Relaxed structures from a DFT study of these cases:
- an O vacancy with added 2 H near the interface of amorphous SiO2 on amorphous InGaZnO4 (model 2)
- an O vacancy near the interface of amorphous SiO2 on amorphous InGaZnO4 (model 2)

They can include metastable forms and reference structures, such as a clean host or a free molecule. Learned potentials proposed many of the starting structures, and made any amorphous part.

A periodic cell (Ga20H2In20O149Si35Zn20), relaxed in r2SCAN:
246
Lattice="11 0 0 0 11 0 0 0 26.7144" pbc="T T T"
O 4.771 3.073 0.025
In 10.914 8.977 0.022
In 8.394 5.839 0.147
O 6.997 1.442 0.174
O 3.369 9 0.186
Zn 9.01 1.16 0.256
O 7.228 3.967 0.564
Zn 10.654 3.545 0.679
O 6.671 6.95 0.731
Zn 5.842 0.246 1.039
O 6.64 9.494 1.004
O 9.693 10.505 0.968
Ga 2.444 10.503 1.096
Zn 2.545 7.515 1.248
O 9.624 7.735 1.224
O 3.915 6.275 1.734
O 4.145 0.037 1.78
O 9.496 2.391 1.842
Zn 2.281 2.538 1.756
O 1.311 9.162 1.805
O 0.972 4.074 2.055
O 9.049 5.309 2.137
O 1.553 0.833 2.165
In 8.42 9.219 2.238
Zn 10.644 6.564 2.369
Zn 10.51 0.698 2.465
In 7.848 3.436 2.611
In 5.689 6.678 2.597
O 1.43 6.83 2.942
O 3.489 3.324 2.959
In 2.803 5.243 3.209
O 6.545 1.982 3.343
Ga 4.503 10.262 3.448
O 7.439 7.642 3.463
O 8.891 10.795 3.53
Ga 1.565 8.589 3.64
O 6.71 5.072 3.656
O 3.463 8.767 3.715
In 0.013 3.598 3.828
O 6.301 10.191 3.778
Ga 8.45 5.978 3.873
Zn 4.768 2.396 4.021
Zn 1.871 0.823 4.282
O 0.12 1.628 4.278
Ga 7.311 0.663 4.431
O 9.1 4.072 4.436
O 4.403 6.266 4.43
O 10.026 6.748 4.439
O 3.81 0.628 4.486
O 0.858 10.009 4.627
O 1.506 4.64 5.092
Zn 6.844 8.688 5.119
Zn 10.034 0.078 5.161
Ga 5.688 5.148 5.345
Ga 3.672 7.721 5.459
O 1.747 7.775 5.546
O 8.588 1.343 5.638
O 4.524 3.646 5.592
O 4.989 9.011 5.97
Ga 2.729 3.614 6.147
In 0.21 6.332 6.132
O 6.628 6.733 6.133
O 8.278 9.567 6.106
O 6.139 0.965 6.232
O 2.333 1.795 6.296
In 9.001 3.241 6.431
O 6.999 4.225 6.423
In 4.262 0.077 6.504
Ga 1.048 9.478 6.471
O 10.945 10.969 6.946
O 3.946 6.669 7.03
O 9.521 5.308 7.134
Zn 7.827 0.379 7.287
Zn 6.121 2.678 7.271
Ga 7.703 5.79 7.338
O 2.653 9.881 7.261
Ga 0.86 1.476 7.429
O 10.861 3.016 7.425
Zn 5.535 7.747 7.488
O 10.836 8.313 7.451
Ga 9.016 8.831 7.585
O 2.777 4.109 7.909
O 8.025 2.259 8.133
O 1.047 6.094 8.184
Ga 2.951 5.948 8.369
O 8.174 7.399 8.379
O 4.396 0.614 8.578
Zn 0.001 4.495 8.68
O 8.352 10.126 8.788
Zn 3.317 2.499 8.877
O 5.381 3.055 9.006
O 1.643 1.432 9.101
O 7.184 5.225 9.086
O 5.398 8.729 9.057
Ga 0.649 7.81 9.228
In 3.52 9.707 9.163
O 2.562 7.738 9.546
Ga 8.599 2.691 9.807
O 4.157 5.747 9.809
Ga 8.711 6.158 9.823
Ga 5.638 4.633 9.927
O 0.503 9.57 10.036
Zn 9.832 10.563 10.002
O 9.953 1.497 10.191
O 9.496 4.371 10.153
O 10.323 7.059 10.24
In 7.026 8.923 10.297
In 5.258 1.319 10.42
Ga 0.685 1.995 10.543
O 1.052 3.815 10.839
O 3.683 2.632 10.86
O 3.499 10.598 11.047
O 7.345 2.143 11.081
Ga 3.706 7.085 11.123
O 7.891 7.107 11.195
O 6.104 10.612 11.305
O 8.742 9.719 11.511
Ga 2.748 3.921 11.671
In 1.575 10.127 11.738
O 5.889 4.739 11.762
Zn 10.595 4.665 11.922
O 5.319 7.857 11.854
O 0.928 1.111 12.121
O 2.997 5.697 12.24
In 9.678 7.938 12.25
O 2.724 8.278 12.272
In 7.667 0.392 12.406
Zn 6.914 3.373 12.645
In 4.416 9.645 12.739
In 6.71 6.405 12.78
O 10.808 6.296 12.852
Zn 1.484 7.064 13.185
O 0.33 9.066 13.309
O 6.244 1.8 13.47
O 2.619 3.446 13.45
O 8.1 4.692 13.501
O 10.356 3.397 13.58
O 2.464 10.514 13.792
O 8.969 0.643 13.882
In 1.019 2.095 13.932
O 8.209 7.556 13.855
O 5.611 10.45 14.189
In 3.505 5.12 14.261
O 5.324 6.261 14.424
Si 9.187 4.036 14.539
Si 1.167 9.871 14.485
Si 5.658 0.967 14.74
O 0.199 0.09 15.002
O 2.219 6.541 15.097
O 4.22 1.576 15.188
Si 9.559 10.947 15.174
O 8.318 2.994 15.433
Si 8.234 8.069 15.39
O 9.083 9.431 15.405
O 4.073 8.287 15.608
O 9.893 4.966 15.678
Si 5.347 7.291 15.714
O 1.74 2.484 15.777
O 6.666 8.178 15.823
O 1.475 8.945 15.763
O 6.628 1.104 16.045
Si 3.279 2.466 16.129
O 3.975 4.046 16.136
Si 2.572 7.811 16.066
O 9.218 0.764 16.519
Si 8.002 1.827 16.502
O 8.886 7.147 16.534
Si 9.512 5.752 17.037
O 5.124 6.296 16.973
Si 4.725 4.804 17.43
O 3.41 2.057 17.677
O 2.62 7.59 17.651
O 6.028 3.999 17.838
O 7.954 2.382 18.014
O 8.446 4.979 17.987
O 10.8 6.051 17.974
O 1.049 0.826 18.257
Si 7.474 3.819 18.548
O 3.717 4.852 18.667
Si 2.26 1.809 18.774
O 10.441 9.662 18.758
Si 2.622 7.919 19.235
H 8.029 9.061 19.234
Si 0.056 0.071 19.291
O 1.553 3.161 19.292
Si 10.942 6.439 19.553
O 2.949 9.457 19.574
O 1.206 7.407 19.796
Si 9.374 8.929 19.796
O 9.836 0.993 19.878
O 3.094 1.076 19.957
O 3.746 7.07 20.012
O 9.673 7.344 20.006
O 7.37 3.825 20.16
Si 3.852 5.473 20.17
O 0.121 5.071 20.414
Si 2.578 10.677 20.583
O 0.97 10.758 20.616
Si 1.31 3.987 20.662
O 5.294 5.234 20.791
O 2.671 4.796 21.036
O 9.555 9.786 21.194
Si 9.294 0.42 21.312
Si 6.504 4.389 21.419
H 7.266 8.936 21.45
O 7.686 0.474 21.552
O 0.991 2.915 21.822
O 3.135 10.56 22.064
O 5.819 3.192 22.277
O 7.386 5.348 22.338
Si 7.164 10.098 22.314
O 10.074 1.185 22.498
O 5.602 10.094 22.657
Si 0.22 2.184 23.039
Si 4.249 10.727 23.203
O 8.267 7.66 23.331
O 9.73 5.65 23.485
O 4.607 1.241 23.623
Si 8.166 6.061 23.567
Si 5.242 2.719 23.697
O 8.038 10.118 23.705
O 1.224 1.37 24.037
O 10.582 3.324 23.966
O 3.979 3.588 24.284
O 1.14 5.489 24.372
Si 8.748 8.811 24.372
Si 10.652 4.841 24.494
O 3.672 9.925 24.468
O 6.452 2.861 24.783
O 3.134 7.29 24.839
O 10.284 8.97 24.774
O 7.549 5.703 24.989
Si 3.861 8.636 25.412
Si 2.059 6.235 25.475
O 5.457 8.372 25.489
Si 1.147 1.327 25.663
Si 3.492 3.55 25.827
O 8.028 8.462 25.805
O 10.164 4.873 26.062
O 2.341 2.407 26.239
O 2.869 4.985 26.198
O 1.472 10.852 26.235
O 10.756 1.888 26.261
Si 6.383 2.903 26.408
O 1.198 7.06 26.572
Si 6.627 8.324 26.575

A periodic cell (Ga20H2In20O149Si35Zn20, charge +4), relaxed in r2SCAN:
246
Lattice="11 0 0 0 11 0 0 0 26.7144" pbc="T T T"
O 6.947 1.52 0.128
O 4.69 3.134 0.089
In 8.342 5.835 0.093
In 10.953 9.004 0.053
Zn 8.96 1.204 0.203
O 3.396 9.026 0.207
Zn 10.629 3.587 0.643
O 7.163 4.031 0.587
O 6.685 6.99 0.761
Zn 5.819 0.266 0.943
O 6.686 9.552 0.973
O 9.701 10.585 1.03
Ga 2.482 10.536 1.107
Zn 2.564 7.576 1.275
O 9.656 7.853 1.318
Zn 2.249 2.568 1.722
O 3.902 6.296 1.73
O 4.167 0.075 1.793
O 9.469 2.425 1.82
O 1.351 9.206 1.839
O 0.953 4.099 2.042
O 9.061 5.361 2.102
O 1.571 0.845 2.236
Zn 10.659 6.591 2.346
In 8.387 9.251 2.282
Zn 10.484 0.76 2.462
In 7.826 3.467 2.596
In 5.693 6.688 2.594
O 1.452 6.879 2.913
O 3.384 3.287 3.046
In 2.787 5.254 3.196
O 6.546 2.022 3.392
Ga 4.534 10.273 3.446
O 7.439 7.661 3.485
O 6.717 5.095 3.645
O 8.921 10.851 3.558
Ga 1.57 8.629 3.674
O 3.477 8.786 3.718
In 0.001 3.644 3.817
O 6.338 10.198 3.795
Ga 8.464 6.003 3.85
Zn 4.751 2.395 4.02
O 0.074 1.633 4.212
Zn 1.883 0.895 4.337
O 9.086 4.074 4.416
O 4.398 6.255 4.414
O 10.061 6.738 4.414
O 3.832 0.615 4.524
Ga 7.287 0.7 4.47
O 0.835 10.048 4.658
O 1.492 4.685 5.072
Zn 6.867 8.676 5.149
Zn 10.037 0.026 5.178
Ga 5.696 5.155 5.333
Ga 3.676 7.712 5.442
O 1.748 7.801 5.535
O 4.533 3.638 5.606
O 8.637 1.325 5.682
O 5.01 8.991 5.963
Ga 2.717 3.653 6.108
O 6.619 6.744 6.136
O 8.334 9.569 6.099
O 6.197 0.959 6.223
O 2.215 1.854 6.171
In 0.199 6.343 6.151
In 8.998 3.294 6.434
O 7 4.232 6.408
In 4.345 0.003 6.514
Ga 1.063 9.483 6.497
O 10.94 10.992 6.936
O 3.933 6.654 7.007
O 9.502 5.338 7.099
Zn 6.101 2.698 7.232
Zn 7.884 0.386 7.329
Ga 7.702 5.812 7.337
O 2.669 9.91 7.261
Ga 0.832 1.522 7.406
O 10.82 3.041 7.462
Zn 5.513 7.718 7.503
O 10.852 8.322 7.461
Ga 9.029 8.823 7.615
O 2.761 4.091 7.889
O 7.951 2.272 8.13
O 1.042 6.079 8.187
Ga 2.944 5.954 8.364
O 8.177 7.398 8.404
O 4.412 0.638 8.564
Zn 3.366 2.498 8.845
Zn 0.079 4.462 8.781
O 8.353 10.132 8.783
O 1.693 1.469 9.04
O 5.337 3.076 8.964
O 5.396 8.768 9.019
O 7.181 5.208 9.065
Ga 0.658 7.81 9.244
In 3.505 9.706 9.177
O 2.563 7.732 9.524
Ga 8.585 2.664 9.82
O 4.155 5.741 9.79
Ga 8.705 6.123 9.841
Ga 5.645 4.65 9.931
O 0.491 9.573 10.027
O 9.979 1.485 10.078
Zn 9.795 10.55 10.056
O 9.474 4.343 10.17
O 10.321 7.049 10.245
In 6.977 8.865 10.338
In 5.275 1.285 10.448
Ga 0.698 1.968 10.502
O 3.705 2.652 10.807
O 1.041 3.806 10.763
O 3.487 10.597 11.048
O 7.319 2.09 11.061
Ga 3.723 7.058 11.126
O 7.891 7.07 11.205
O 6.073 10.568 11.304
O 8.702 9.695 11.511
Ga 2.724 3.927 11.637
O 5.902 4.709 11.746
In 1.562 10.108 11.74
O 5.334 7.844 11.829
Zn 10.54 4.556 11.949
O 0.921 1.099 12.079
O 2.996 5.676 12.233
O 2.731 8.258 12.241
In 9.65 7.944 12.276
In 7.566 0.31 12.51
Zn 6.937 3.344 12.639
O 10.865 6.277 12.691
In 6.723 6.359 12.804
In 4.399 9.615 12.773
Zn 1.509 7.045 13.188
O 0.344 9 13.293
O 2.618 3.384 13.389
O 6.196 1.815 13.466
O 8.137 4.655 13.457
O 10.38 3.389 13.593
O 8.999 0.647 13.834
O 2.455 10.473 13.767
In 1.012 2.04 13.924
O 8.249 7.486 13.858
O 5.69 10.457 14.131
In 3.504 5.043 14.273
O 5.309 6.21 14.388
Si 1.163 9.829 14.482
Si 9.19 4.02 14.554
Si 5.653 0.965 14.753
O 0.199 0.062 14.96
O 2.2 6.503 15.03
Si 9.55 10.938 15.147
O 4.186 1.49 15.189
O 9.063 9.421 15.33
O 8.325 2.973 15.428
Si 8.233 8.046 15.39
O 4.059 8.233 15.555
O 1.749 2.496 15.739
O 9.869 4.994 15.662
Si 5.341 7.241 15.687
O 1.467 8.898 15.745
O 6.651 8.146 15.754
O 6.629 1.108 16.039
Si 2.563 7.755 16.036
Si 3.281 2.411 16.144
O 3.997 3.977 16.12
O 9.217 0.741 16.493
Si 8.011 1.814 16.517
O 8.879 7.161 16.555
O 5.136 6.239 16.934
Si 9.487 5.75 17.054
Si 4.733 4.756 17.425
O 2.607 7.491 17.603
O 3.375 1.981 17.678
O 6.017 3.937 17.858
O 7.982 2.361 18.025
O 8.407 4.965 17.966
O 10.768 6.031 17.995
O 1.057 0.723 18.32
Si 7.472 3.791 18.563
O 3.687 4.825 18.624
Si 2.252 1.74 18.808
O 10.401 9.584 18.876
Si 2.612 7.876 19.18
O 1.551 3.101 19.298
H 7.968 8.992 19.43
O 2.962 9.425 19.445
Si 0.103 10.961 19.384
Si 10.939 6.407 19.575
O 1.196 7.397 19.765
Si 9.342 8.855 19.93
O 9.921 0.911 19.995
O 3.107 1.03 19.991
O 3.731 7.047 19.976
Si 3.847 5.454 20.124
O 9.668 7.273 20.098
O 7.386 3.798 20.178
O 0.15 5.037 20.423
Si 2.68 10.575 20.555
Si 1.339 3.956 20.655
O 5.313 5.24 20.69
O 1.06 10.621 20.688
O 2.704 4.758 21.02
O 9.518 9.713 21.33
Si 9.388 0.355 21.428
Si 6.486 4.412 21.386
O 7.819 0.598 21.737
O 1.046 2.899 21.838
O 3.432 10.357 21.946
O 5.754 3.271 22.291
O 7.342 5.417 22.294
O 10.215 1.101 22.6
O 5.882 10.206 22.948
Si 0.294 2.197 23.067
Si 7.227 0.087 23.16
Si 4.364 10.716 23.197
O 8.247 7.762 23.303
O 4.506 1.297 23.547
O 9.665 5.675 23.471
Si 8.119 6.146 23.494
Si 5.121 2.791 23.68
H 6.994 1.252 23.989
O 10.622 3.36 23.961
O 8.343 10.278 24.011
O 1.305 1.428 24.1
O 3.831 3.595 24.307
O 1.081 5.592 24.389
Si 8.837 8.795 24.411
Si 10.622 4.885 24.464
O 3.701 9.954 24.466
O 6.295 3.065 24.808
O 10.383 8.784 24.82
O 7.473 5.808 24.931
O 3.124 7.32 24.889
Si 3.88 8.662 25.407
Si 2.018 6.288 25.5
O 5.477 8.403 25.509
Si 1.134 1.35 25.7
O 8.083 8.394 25.829
Si 3.417 3.592 25.861
O 10.105 4.9 26.037
O 2.779 5.016 26.24
O 10.722 1.898 26.268
O 2.293 2.433 26.345
O 1.449 10.876 26.299
Si 6.291 2.991 26.418
O 1.192 7.107 26.641
Si 6.659 8.347 26.572

A periodic cell (Ga20H2In20O149Si35Zn20), relaxed in r2SCAN:
246
Lattice="11 0 0 0 11 0 0 0 26.7144" pbc="T T T"
O 6.943 1.507 0.113
O 4.704 3.123 0.069
In 8.383 5.878 0.14
In 10.926 8.975 0.052
Zn 8.97 1.171 0.227
O 3.358 9.048 0.157
O 7.172 4.031 0.582
Zn 10.615 3.566 0.676
O 6.68 7.006 0.747
O 9.682 10.524 0.947
Zn 5.831 0.298 1.027
O 6.648 9.554 0.98
Ga 2.439 10.536 1.098
Zn 2.57 7.551 1.248
O 9.621 7.753 1.25
O 3.922 6.297 1.737
O 4.141 0.063 1.78
O 9.448 2.395 1.809
Zn 2.244 2.571 1.774
O 1.325 9.184 1.811
O 0.928 4.104 2.058
O 9.039 5.324 2.129
O 1.534 0.853 2.172
In 8.411 9.241 2.233
Zn 10.652 6.559 2.363
Zn 10.487 0.729 2.452
In 7.834 3.459 2.608
In 5.695 6.701 2.602
O 1.434 6.851 2.944
O 3.441 3.34 3.001
In 2.804 5.275 3.217
O 6.527 1.995 3.328
Ga 4.5 10.281 3.444
O 7.439 7.662 3.471
O 8.884 10.818 3.521
Ga 1.564 8.607 3.645
O 6.706 5.091 3.66
O 3.464 8.784 3.716
O 6.297 10.204 3.779
In 0.015 3.63 3.853
Ga 8.45 5.995 3.869
Zn 4.754 2.412 4.023
Zn 1.858 0.842 4.278
O 0.106 1.653 4.275
Ga 7.301 0.683 4.423
O 9.089 4.083 4.433
O 4.402 6.284 4.433
O 10.032 6.747 4.438
O 3.801 0.642 4.485
O 0.851 10.026 4.628
O 1.502 4.665 5.108
Zn 6.84 8.705 5.123
Zn 10.028 0.095 5.154
Ga 5.686 5.164 5.349
Ga 3.669 7.738 5.463
O 1.745 7.793 5.548
O 8.578 1.357 5.633
O 4.524 3.661 5.599
O 4.987 9.024 5.977
In 0.208 6.347 6.139
O 6.625 6.747 6.137
O 8.278 9.58 6.105
O 6.131 0.979 6.226
Ga 2.728 3.629 6.15
O 2.325 1.81 6.293
In 8.994 3.253 6.431
O 6.996 4.237 6.424
In 4.255 0.089 6.502
Ga 1.04 9.493 6.471
O 10.936 10.982 6.943
O 3.941 6.678 7.027
O 9.517 5.319 7.137
Zn 7.822 0.389 7.281
Zn 6.114 2.69 7.265
Ga 7.701 5.802 7.339
O 2.647 9.894 7.26
Ga 0.854 1.487 7.427
O 10.855 3.026 7.424
O 10.831 8.322 7.449
Zn 5.53 7.753 7.492
Ga 9.011 8.841 7.586
O 2.775 4.116 7.915
O 8.021 2.264 8.131
O 1.044 6.1 8.184
Ga 2.95 5.958 8.37
O 8.169 7.41 8.383
O 4.394 0.618 8.577
Zn 0.001 4.5 8.685
O 8.345 10.135 8.787
Zn 3.317 2.501 8.875
O 5.382 3.058 9.005
O 1.64 1.435 9.097
O 7.185 5.23 9.085
O 5.392 8.73 9.063
Ga 0.647 7.815 9.225
In 3.515 9.711 9.161
O 2.561 7.738 9.54
Ga 8.596 2.69 9.805
O 4.167 5.756 9.802
Ga 8.712 6.16 9.822
Ga 5.641 4.635 9.926
O 0.503 9.575 10.026
Zn 9.827 10.562 10.001
O 9.949 1.496 10.189
O 9.491 4.37 10.156
O 10.321 7.065 10.237
In 7.025 8.923 10.296
In 5.262 1.32 10.416
Ga 0.681 1.989 10.542
O 1.043 3.81 10.837
O 3.682 2.628 10.855
O 3.495 10.595 11.048
O 7.344 2.138 11.082
Ga 3.713 7.082 11.119
O 7.891 7.105 11.195
O 6.1 10.611 11.304
O 8.738 9.716 11.509
Ga 2.739 3.909 11.665
In 1.571 10.121 11.734
O 5.894 4.734 11.761
Zn 10.581 4.648 11.929
O 5.321 7.854 11.859
O 0.924 1.105 12.12
O 3.001 5.684 12.23
In 9.677 7.935 12.251
O 2.72 8.269 12.264
In 7.663 0.384 12.412
Zn 6.916 3.367 12.646
In 4.414 9.641 12.738
O 10.801 6.285 12.845
In 6.714 6.399 12.779
Zn 1.489 7.032 13.154
O 0.32 9.066 13.292
O 2.614 3.428 13.443
O 6.251 1.797 13.48
O 8.099 4.68 13.512
O 10.354 3.385 13.592
O 2.459 10.5 13.79
O 8.966 0.626 13.889
In 1.016 2.08 13.937
O 8.212 7.545 13.857
In 3.521 5.09 14.248
O 5.62 10.443 14.185
O 5.329 6.238 14.418
Si 1.16 9.854 14.477
Si 9.185 4.024 14.552
Si 5.664 0.957 14.745
O 0.197 0.071 15.008
O 2.215 6.507 15.053
O 4.218 1.554 15.183
Si 9.556 10.931 15.182
Si 8.227 8.056 15.393
O 9.084 9.414 15.415
O 8.319 2.983 15.452
O 4.064 8.255 15.595
O 9.887 4.958 15.69
Si 5.347 7.27 15.706
O 1.466 8.909 15.741
O 1.742 2.464 15.78
O 6.656 8.173 15.81
Si 2.56 7.768 16.029
O 6.625 1.097 16.057
Si 3.282 2.44 16.132
O 3.984 4.019 16.131
O 9.215 0.748 16.527
Si 8.003 1.813 16.52
O 8.86 7.129 16.544
Si 9.498 5.741 17.05
O 5.143 6.271 16.964
Si 4.736 4.781 17.422
O 2.592 7.498 17.604
O 3.417 2.019 17.676
O 6.03 3.971 17.851
O 7.96 2.362 18.037
O 8.441 4.961 18.002
O 10.784 6.051 17.984
O 1.086 0.75 18.312
Si 7.473 3.799 18.57
O 3.718 4.839 18.649
Si 2.284 1.768 18.79
O 10.433 9.605 18.843
Si 2.619 7.893 19.17
O 1.58 3.127 19.294
H 7.994 9.003 19.352
O 2.98 9.443 19.416
Si 0.129 10.979 19.368
Si 10.951 6.427 19.563
O 1.211 7.411 19.775
Si 9.355 8.883 19.882
O 9.943 0.931 19.968
O 3.134 1.05 19.973
O 3.744 7.073 19.972
Si 3.867 5.482 20.14
O 9.679 7.299 20.066
O 7.368 3.817 20.185
O 0.161 5.054 20.407
Si 2.699 10.596 20.53
Si 1.352 3.975 20.653
O 5.323 5.283 20.738
O 1.084 10.631 20.667
O 2.71 4.791 21.023
O 9.518 9.733 21.277
Si 9.399 0.369 21.399
Si 6.496 4.43 21.42
O 7.833 0.639 21.7
O 1.054 2.916 21.826
O 3.473 10.363 21.902
O 5.747 3.273 22.287
O 7.367 5.402 22.335
O 10.242 1.105 22.562
O 5.913 10.212 22.898
Si 7.258 0.096 23.126
Si 0.292 2.216 23.061
Si 4.394 10.708 23.17
O 8.22 7.764 23.294
O 4.529 1.288 23.519
O 9.697 5.722 23.484
Si 8.136 6.154 23.551
Si 5.134 2.784 23.689
O 10.575 3.375 23.909
O 8.4 10.281 23.917
H 7.012 1.239 23.973
O 1.311 1.468 24.087
O 3.838 3.579 24.3
O 1.11 5.537 24.378
Si 8.831 8.795 24.393
O 3.715 9.932 24.405
Si 10.621 4.885 24.474
O 6.308 3.054 24.801
O 3.111 7.324 24.839
O 10.371 8.732 24.805
O 7.529 5.805 24.981
Si 3.861 8.664 25.392
Si 2.03 6.278 25.482
O 5.455 8.389 25.494
Si 1.133 1.368 25.698
O 8.039 8.492 25.801
Si 3.427 3.588 25.864
O 10.126 4.883 26.041
O 10.714 1.913 26.232
O 2.832 5.033 26.218
O 1.46 10.887 26.245
O 2.288 2.457 26.327
Si 6.311 2.987 26.421
O 1.196 7.084 26.608
Si 6.635 8.365 26.568

A periodic cell (Ga20H2In20O149Si35Zn20), relaxed in r2SCAN:
246
Lattice="11 0 0 0 11 0 0 0 26.7144" pbc="T T T"
O 6.942 1.499 0.115
O 4.703 3.114 0.07
In 8.381 5.87 0.141
In 10.924 8.967 0.053
Zn 8.969 1.163 0.227
O 3.356 9.04 0.158
O 7.17 4.024 0.583
Zn 10.613 3.559 0.676
O 6.678 6.998 0.747
O 9.681 10.516 0.947
Zn 5.831 0.291 1.031
O 6.647 9.546 0.981
Ga 2.438 10.528 1.099
Zn 2.568 7.543 1.249
O 9.619 7.745 1.251
O 3.921 6.289 1.738
O 4.139 0.055 1.782
O 9.447 2.387 1.81
Zn 2.243 2.564 1.774
O 1.323 9.177 1.812
O 0.927 4.096 2.058
O 9.037 5.316 2.129
O 1.533 0.845 2.172
In 8.41 9.232 2.234
Zn 10.651 6.551 2.364
Zn 10.485 0.722 2.452
In 7.832 3.451 2.608
In 5.693 6.692 2.602
O 1.432 6.843 2.944
O 3.438 3.332 3.002
In 2.802 5.268 3.218
O 6.525 1.986 3.328
Ga 4.498 10.273 3.445
O 7.438 7.654 3.471
O 8.883 10.81 3.521
Ga 1.562 8.6 3.645
O 6.704 5.083 3.661
O 3.462 8.776 3.717
O 6.295 10.197 3.78
In 0.014 3.622 3.853
Ga 8.448 5.987 3.869
Zn 4.752 2.404 4.023
Zn 1.856 0.835 4.279
O 0.104 1.645 4.275
Ga 7.299 0.675 4.424
O 9.088 4.075 4.433
O 4.4 6.276 4.434
O 10.031 6.739 4.439
O 3.799 0.634 4.486
O 0.849 10.019 4.629
O 1.501 4.657 5.109
Zn 6.838 8.697 5.124
Zn 10.026 0.088 5.155
Ga 5.684 5.156 5.35
Ga 3.668 7.731 5.463
O 1.744 7.786 5.549
O 8.576 1.35 5.633
O 4.523 3.653 5.599
O 4.985 9.016 5.978
In 0.207 6.34 6.139
O 6.623 6.739 6.138
O 8.276 9.572 6.106
O 6.13 0.971 6.227
Ga 2.726 3.621 6.151
O 2.323 1.803 6.294
In 8.992 3.245 6.431
O 6.994 4.229 6.425
In 4.254 0.081 6.503
Ga 1.039 9.485 6.472
O 10.934 10.974 6.944
O 3.94 6.67 7.029
O 9.515 5.311 7.138
Zn 7.82 0.381 7.282
Zn 6.113 2.682 7.267
Ga 7.7 5.794 7.34
O 2.645 9.886 7.261
Ga 0.852 1.48 7.428
O 10.853 3.018 7.425
O 10.829 8.315 7.449
Zn 5.529 7.746 7.493
Ga 9.01 8.833 7.586
O 2.774 4.109 7.916
O 8.019 2.257 8.132
O 1.042 6.092 8.185
Ga 2.948 5.95 8.37
O 8.168 7.402 8.384
O 4.393 0.61 8.578
Zn 10.998 4.493 8.685
O 8.344 10.127 8.788
Zn 3.315 2.493 8.876
O 5.38 3.051 9.006
O 1.638 1.428 9.097
O 7.183 5.223 9.086
O 5.391 8.723 9.063
Ga 0.646 7.807 9.225
In 3.514 9.704 9.162
O 2.559 7.731 9.541
Ga 8.594 2.683 9.806
O 4.165 5.749 9.803
Ga 8.71 6.152 9.823
Ga 5.639 4.628 9.927
O 0.501 9.567 10.027
Zn 9.826 10.555 10.002
O 9.948 1.489 10.19
O 9.489 4.363 10.157
O 10.319 7.057 10.238
In 7.024 8.915 10.296
In 5.26 1.312 10.416
Ga 0.68 1.982 10.543
O 1.042 3.802 10.839
O 3.68 2.62 10.856
O 3.494 10.587 11.048
O 7.342 2.131 11.082
Ga 3.711 7.074 11.12
O 7.889 7.098 11.195
O 6.098 10.603 11.305
O 8.737 9.709 11.509
Ga 2.737 3.902 11.667
In 1.57 10.113 11.736
O 5.892 4.726 11.762
Zn 10.579 4.641 11.93
O 5.319 7.846 11.86
O 0.923 1.097 12.122
O 3 5.677 12.231
In 9.675 7.928 12.251
O 2.719 8.261 12.265
In 7.661 0.377 12.413
Zn 6.915 3.36 12.647
In 4.413 9.634 12.738
O 10.799 6.278 12.846
In 6.712 6.392 12.78
Zn 1.487 7.024 13.156
O 0.319 9.058 13.293
O 2.613 3.421 13.445
O 6.249 1.79 13.48
O 8.098 4.672 13.512
O 10.352 3.377 13.593
O 2.458 10.492 13.792
O 8.965 0.618 13.89
In 1.015 2.073 13.938
O 8.21 7.539 13.857
In 3.519 5.083 14.249
O 5.619 10.435 14.185
O 5.328 6.231 14.419
Si 1.159 9.846 14.478
Si 9.184 4.017 14.553
Si 5.662 0.95 14.745
O 0.196 0.064 15.009
O 2.213 6.499 15.054
O 4.217 1.546 15.184
Si 9.555 10.923 15.183
Si 8.225 8.049 15.394
O 9.084 9.406 15.417
O 8.318 2.976 15.453
O 4.062 8.248 15.596
O 9.887 4.951 15.69
Si 5.345 7.263 15.707
O 1.464 8.901 15.743
O 1.74 2.456 15.782
O 6.654 8.166 15.81
Si 2.558 7.761 16.03
O 6.624 1.089 16.057
Si 3.281 2.433 16.133
O 3.984 4.011 16.133
O 9.214 0.74 16.528
Si 8.001 1.806 16.52
O 8.855 7.12 16.545
O 5.142 6.264 16.965
Si 9.497 5.733 17.051
Si 4.735 4.773 17.423
O 2.591 7.491 17.605
O 3.416 2.011 17.677
O 6.03 3.965 17.852
O 7.958 2.353 18.038
O 8.443 4.951 18.005
O 10.783 6.045 17.984
O 1.087 0.741 18.313
Si 7.473 3.791 18.572
O 3.716 4.831 18.65
Si 2.284 1.76 18.791
O 10.432 9.597 18.844
Si 2.618 7.886 19.171
O 1.58 3.118 19.295
H 7.993 8.995 19.353
O 2.98 9.435 19.418
Si 0.128 10.971 19.369
Si 10.95 6.42 19.563
O 1.209 7.405 19.776
Si 9.355 8.875 19.883
O 9.943 0.923 19.968
O 3.134 1.042 19.973
O 3.743 7.065 19.974
Si 3.866 5.474 20.141
O 9.678 7.291 20.067
O 7.367 3.808 20.186
O 0.161 5.046 20.406
Si 2.699 10.588 20.531
Si 1.351 3.967 20.653
O 5.323 5.274 20.737
O 1.084 10.623 20.668
O 2.709 4.783 21.024
O 9.518 9.725 21.278
Si 9.398 0.361 21.399
Si 6.495 4.422 21.42
O 7.832 0.63 21.699
O 1.053 2.909 21.826
O 3.472 10.354 21.903
O 5.746 3.266 22.288
O 7.366 5.394 22.336
O 10.24 1.097 22.562
O 5.913 10.205 22.899
Si 7.257 0.089 23.126
Si 0.29 2.209 23.061
Si 4.393 10.701 23.172
O 8.219 7.757 23.295
O 4.527 1.281 23.52
O 9.696 5.715 23.485
Si 8.135 6.146 23.551
Si 5.133 2.776 23.69
O 10.573 3.368 23.909
O 8.399 10.274 23.917
H 7.011 1.233 23.971
O 1.309 1.461 24.087
O 3.838 3.572 24.301
O 1.109 5.528 24.379
Si 8.83 8.787 24.394
O 3.714 9.925 24.406
Si 10.62 4.878 24.474
O 6.307 3.045 24.802
O 3.11 7.316 24.839
O 10.369 8.725 24.805
O 7.528 5.797 24.981
Si 3.86 8.657 25.393
Si 2.029 6.27 25.482
O 5.453 8.381 25.495
Si 1.132 1.361 25.698
O 8.037 8.485 25.802
Si 3.426 3.581 25.865
O 10.125 4.875 26.042
O 10.713 1.906 26.233
O 2.831 5.026 26.219
O 1.459 10.88 26.245
O 2.287 2.45 26.327
Si 6.31 2.979 26.422
O 1.195 7.076 26.609
Si 6.634 8.357 26.569
